Relaxed surfaces of CdIr3O8 (Cmmm)

Miller indices refer to the conventional cell with roughly a = 6.6 Å, b = 6.4 Å, c = 6.4 Å. A slab's termination, or an adsorbate's site, needn't be the most stable one. Unless it was free, the lattice is the bulk crystal's, which may come from another functional.

A (100) slab (4 Cd, 12 Ir and 32 O atoms), relaxed in r2SCAN:
48
Lattice="6.4308 0 0 0 6.4286 0 0 0 26.6932" pbc="T T F"
O 0 -0.001 7.216
O 0 3.214 7.248
Cd 3.215 0 8.328
Ir 0 1.633 8.384
O 1.927 1.744 8.399
O 4.503 1.744 8.399
O 1.927 4.684 8.401
O 4.504 4.684 8.401
Ir 0 4.795 8.385
Ir 3.215 3.214 8.621
O 0 0 9.511
O 0 3.214 9.677
O 3.215 3.215 10.536
O 3.215 0 10.58
Cd 0 0 11.63
Ir 3.215 1.604 11.749
O 1.314 1.763 11.718
O 5.117 1.763 11.718
Ir 0 3.215 11.691
O 1.314 4.666 11.717
O 5.117 4.666 11.717
Ir 3.215 4.826 11.749
O 3.215 0 12.897
O 3.215 3.215 12.986
O 0 3.215 13.708
O 0 0 13.796
Ir 0 1.604 14.944
Ir 0 4.826 14.944
O 1.902 1.763 14.975
O 4.529 1.763 14.975
Ir 3.215 3.215 15.002
O 1.902 4.666 14.976
O 4.529 4.666 14.976
Cd 3.215 0 15.063
O 0 0 16.113
O 0 3.215 16.157
O 3.215 3.214 17.016
O 3.215 0 17.182
Ir 0 3.214 18.073
Ir 3.215 1.633 18.309
O 1.288 1.744 18.294
O 5.143 1.744 18.294
O 1.288 4.684 18.292
O 5.142 4.684 18.292
Ir 3.215 4.795 18.309
Cd 0 0 18.365
O 3.215 3.214 19.445
O 3.215 -0.001 19.477

A (310) slab (5 Cd, 15 Ir and 40 O atoms), relaxed in r2SCAN:
60
Lattice="6.4286 0 0 0 10.1865 0 0 0 24.7132" pbc="T T F"
O 1.056 8.076 6.437
O 4.447 4.737 7.223
Ir 1.914 7.074 7.502
O 1.797 5.226 7.7
Cd 6.385 4.07 8.066
O 0.016 0.616 8.192
O 3.218 0.663 8.212
Ir 3.267 4.015 8.39
O 3.309 7.677 8.474
O 1.723 2.843 8.719
O 4.747 2.808 8.802
Ir 1.618 1.001 9.291
Ir 4.8 0.976 9.318
Cd 0.036 7.988 9.691
O 4.746 9.357 9.906
O 1.726 9.395 9.962
O 3.189 4.767 10.168
O 6.415 4.841 10.205
O 6.426 1.334 10.382
Ir 3.236 8.197 10.377
O 3.21 1.394 10.493
O 1.715 6.972 10.732
O 4.741 6.95 10.663
Ir 1.571 5.167 11.349
Ir 4.826 5.165 11.347
O 1.77 3.348 11.905
O 4.657 3.348 11.908
O 3.232 8.806 12.26
O 0.02 8.862 12.255
Cd 0 2.1 12.358
Ir 3.215 2.099 12.359
O 6.409 5.524 12.464
O 3.197 5.58 12.458
O 1.772 0.851 12.81
O 4.66 0.85 12.813
Ir 1.603 9.22 13.371
Ir 4.859 9.218 13.369
O 4.714 7.414 13.986
O 1.688 7.435 14.055
O 3.219 2.804 14.225
O 0.003 2.864 14.336
Ir 3.193 6.188 14.341
O 0.014 9.544 14.514
O 3.24 9.618 14.549
O 1.684 5.028 14.812
O 4.703 4.991 14.756
Cd 6.393 6.396 15.021
Ir 1.63 3.222 15.399
Ir 4.811 3.197 15.427
O 1.682 1.39 15.914
O 4.706 1.355 15.998
O 3.121 6.709 16.244
Ir 3.162 0.184 16.328
O 3.211 3.535 16.506
O 6.413 3.582 16.525
Cd 0.045 0.129 16.652
O 4.632 9.16 17.019
Ir 4.515 7.312 17.216
O 1.982 9.65 17.496
O 5.374 6.308 18.279
